Relaxed structures: Ti6InGe

In Ti6InGe, every Ge atom was replaced by Si, Ga or Sn. Each began in the structure of Ti6InGe, and the atoms and the lattice relaxed within its symmetry.

Ti6InGe (P-6m2), relaxed in PBEsol (our DFT code):
{"group": "P-6m2", "cell": {"a": 5.722, "c": 4.648}, "sites": [["Ge", "1b", 0, 0, 0.5], ["In", "1e", "2/3", "1/3", 0], ["Ti", "3j", 0.1632, 0.3263, 0], ["Ti", "3k", 0.0036, 0.5018, 0.5]]}

Ti6InGe (P-6m2), relaxed in LDA (VASP):
{"group": "P-6m2", "cell": {"a": 5.658, "c": 4.611}, "sites": [["Ge", "1b", 0, 0, 0.5], ["In", "1e", "2/3", "1/3", 0], ["Ti", "3j", 0.1634, 0.3268, 0], ["Ti", "3k", 0.0042, 0.5021, 0.5]]}

Ti6InGe (P-6m2), relaxed in SCAN+rVV10 (VASP):
{"group": "P-6m2", "cell": {"a": 5.755, "c": 4.683}, "sites": [["Ge", "1b", 0, 0, 0.5], ["In", "1e", "2/3", "1/3", 0], ["Ti", "3j", 0.1634, 0.3268, 0], ["Ti", "3k", 0.003, 0.5015, 0.5]]}

Ti6InGe (P-6m2), relaxed in MS2 (VASP):
{"group": "P-6m2", "cell": {"a": 5.757, "c": 4.678}, "sites": [["Ge", "1b", 0, 0, 0.5], ["In", "1e", "2/3", "1/3", 0], ["Ti", "3j", 0.1634, 0.3268, 0], ["Ti", "3k", 0.0026, 0.5013, 0.5]]}

Ti6InGe (P-6m2), relaxed in HSE06 (our DFT code):
{"group": "P-6m2", "cell": {"a": 5.763, "c": 4.673}, "sites": [["Ge", "1b", 0, 0, 0.5], ["In", "1e", "2/3", "1/3", 0], ["Ti", "3j", 0.1624, 0.3247, 0], ["Ti", "3k", 0.0002, 0.5001, 0.5]]}

Ti6InGe (P-6m2), relaxed in HISS (our DFT code):
{"group": "P-6m2", "cell": {"a": 5.739, "c": 4.664}, "sites": [["Ge", "1b", 0, 0, 0.5], ["In", "1e", "2/3", "1/3", 0], ["Ti", "3j", 0.1618, 0.3236, 0], ["Ti", "3k", 0.5006, 0.0012, 0.5]]}

Ti6InSi (P-6m2), relaxed in PBEsol (our DFT code):
{"group": "P-6m2", "cell": {"a": 5.703, "c": 4.618}, "sites": [["In", "1e", "2/3", "1/3", 0], ["Si", "1b", 0, 0, 0.5], ["Ti", "3j", 0.1615, 0.3229, 0], ["Ti", "3k", 0.0033, 0.5016, 0.5]]}

Ti6InSi (P-6m2), relaxed in LDA (VASP):
{"group": "P-6m2", "cell": {"a": 5.639, "c": 4.583}, "sites": [["In", "1e", "2/3", "1/3", 0], ["Si", "1b", 0, 0, 0.5], ["Ti", "3j", 0.1616, 0.3233, 0], ["Ti", "3k", 0.0039, 0.5019, 0.5]]}

Ti6InSi (P-6m2), relaxed in MS2 (VASP):
{"group": "P-6m2", "cell": {"a": 5.746, "c": 4.649}, "sites": [["In", "1e", "2/3", "1/3", 0], ["Si", "1b", 0, 0, 0.5], ["Ti", "3j", 0.1622, 0.3244, 0], ["Ti", "3k", 0.0027, 0.5013, 0.5]]}

Ti6InSi (P-6m2), relaxed in HSE06 (our DFT code):
{"group": "P-6m2", "cell": {"a": 5.742, "c": 4.642}, "sites": [["In", "1e", "2/3", "1/3", 0], ["Si", "1b", 0, 0, 0.5], ["Ti", "3j", 0.161, 0.322, 0], ["Ti", "3k", 0.0002, 0.5001, 0.5]]}

Ti6InSi (P-6m2), relaxed in HISS (our DFT code):
{"group": "P-6m2", "cell": {"a": 5.72, "c": 4.633}, "sites": [["In", "1e", "2/3", "1/3", 0], ["Si", "1b", 0, 0, 0.5], ["Ti", "3j", 0.1606, 0.3212, 0], ["Ti", "3k", 0.5005, 0.0011, 0.5]]}

Ti6InGa (P-6m2), relaxed in LDA (VASP):
{"group": "P-6m2", "cell": {"a": 5.664, "c": 4.628}, "sites": [["Ga", "1b", 0, 0, 0.5], ["In", "1e", "2/3", "1/3", 0], ["Ti", "3j", 0.1634, 0.3269, 0], ["Ti", "3k", 0.0025, 0.5012, 0.5]]}

Ti6InGa (P-6m2), relaxed in MS2 (VASP):
{"group": "P-6m2", "cell": {"a": 5.784, "c": 4.687}, "sites": [["Ga", "1b", 0, 0, 0.5], ["In", "1e", "2/3", "1/3", 0], ["Ti", "3j", 0.1635, 0.3269, 0], ["Ti", "3k", 0.0017, 0.5009, 0.5]]}

Ti6InGa (P-6m2), relaxed in HSE06 (our DFT code):
{"group": "P-6m2", "cell": {"a": 5.791, "c": 4.684}, "sites": [["Ga", "1b", 0, 0, 0.5], ["In", "1e", "2/3", "1/3", 0], ["Ti", "3j", 0.1623, 0.3246, 0], ["Ti", "3k", 0.5005, 0.0009, 0.5]]}

Ti6InGa (P-6m2), relaxed in HISS (our DFT code):
{"group": "P-6m2", "cell": {"a": 5.771, "c": 4.674}, "sites": [["Ga", "1b", 0, 0, 0.5], ["In", "1e", "2/3", "1/3", 0], ["Ti", "3j", 0.1617, 0.3234, 0], ["Ti", "3k", 0.5013, 0.0027, 0.5]]}

Ti6InSn (P-6m2), relaxed in LDA (VASP):
{"group": "P-6m2", "cell": {"a": 5.772, "c": 4.681}, "sites": [["In", "1e", "2/3", "1/3", 0], ["Sn", "1b", 0, 0, 0.5], ["Ti", "3j", 0.1687, 0.3374, 0], ["Ti", "3k", 0.0063, 0.5031, 0.5]]}

Ti6InSn (P-6m2), relaxed in SCAN+rVV10 (VASP):
{"group": "P-6m2", "cell": {"a": 5.864, "c": 4.747}, "sites": [["In", "1e", "2/3", "1/3", 0], ["Sn", "1b", 0, 0, 0.5], ["Ti", "3j", 0.1685, 0.3369, 0], ["Ti", "3k", 0.003, 0.5015, 0.5]]}

Ti6InSn (P-6m2), relaxed in MS2 (VASP):
{"group": "P-6m2", "cell": {"a": 5.866, "c": 4.748}, "sites": [["In", "1e", "2/3", "1/3", 0], ["Sn", "1b", 0, 0, 0.5], ["Ti", "3j", 0.1678, 0.3357, 0], ["Ti", "3k", 0.0029, 0.5015, 0.5]]}

Ti6InSn (P-6m2), relaxed in HSE06 (our DFT code):
{"group": "P-6m2", "cell": {"a": 5.868, "c": 4.751}, "sites": [["In", "1e", "2/3", "1/3", 0], ["Sn", "1b", 0, 0, 0.5], ["Ti", "3j", 0.1665, 0.3331, 0], ["Ti", "3k", 0.001, 0.5005, 0.5]]}

Ti6InSn (P-6m2), relaxed in HISS (our DFT code):
{"group": "P-6m2", "cell": {"a": 5.843, "c": 4.746}, "sites": [["In", "1e", "2/3", "1/3", 0], ["Sn", "1b", 0, 0, 0.5], ["Ti", "3j", 0.1659, 0.3317, 0], ["Ti", "3k", 0.5003, 0.0006, 0.5]]}

Ti6InSn (P-6m2), held on the lattice of Ti6InGe, relaxed in r2SCAN (our DFT code):
{"group": "P-6m2", "cell": {"a": 5.781, "c": 4.684}, "sites": [["In", "1e", "2/3", "1/3", 0], ["Sn", "1b", 0, 0, 0.5], ["Ti", "3j", 0.1676, 0.3352, 0], ["Ti", "3k", 0.0034, 0.5017, 0.5]]}

Ti6InSn (P-6m2), held on the lattice of Ti6InGe, relaxed in PBEsol (our DFT code):
{"group": "P-6m2", "cell": {"a": 5.722, "c": 4.647}, "sites": [["In", "1e", "2/3", "1/3", 0], ["Sn", "1b", 0, 0, 0.5], ["Ti", "3j", 0.1682, 0.3363, 0], ["Ti", "3k", 0.005, 0.5025, 0.5]]}

Ti6InSn (P-6m2), held on the lattice of Ti6InGe, relaxed in LDA (VASP):
{"group": "P-6m2", "cell": {"a": 5.658, "c": 4.611}, "sites": [["In", "1e", "2/3", "1/3", 0], ["Sn", "1b", 0, 0, 0.5], ["Ti", "3j", 0.1687, 0.3373, 0], ["Ti", "3k", 0.0056, 0.5028, 0.5]]}

Ti6InSn (P-6m2), held on the lattice of Ti6InGe, relaxed in MS2 (VASP):
{"group": "P-6m2", "cell": {"a": 5.757, "c": 4.678}, "sites": [["In", "1e", "2/3", "1/3", 0], ["Sn", "1b", 0, 0, 0.5], ["Ti", "3j", 0.1679, 0.3359, 0], ["Ti", "3k", 0.0034, 0.5017, 0.5]]}

Ti6InSn (P-6m2), held on the lattice of Ti6InGe, relaxed in HSE06 (our DFT code):
{"group": "P-6m2", "cell": {"a": 5.763, "c": 4.673}, "sites": [["In", "1e", "2/3", "1/3", 0], ["Sn", "1b", 0, 0, 0.5], ["Ti", "3j", 0.1666, 0.3332, 0], ["Ti", "3k", 0.0012, 0.5006, 0.5]]}

Ti6InSn (P-6m2), held on the lattice of Ti6InGe, relaxed in HISS (our DFT code):
{"group": "P-6m2", "cell": {"a": 5.74, "c": 4.665}, "sites": [["In", "1e", "2/3", "1/3", 0], ["Sn", "1b", 0, 0, 0.5], ["Ti", "3j", 0.1659, 0.3318, 0], ["Ti", "3k", 0.5001, 0.0002, 0.5]]}
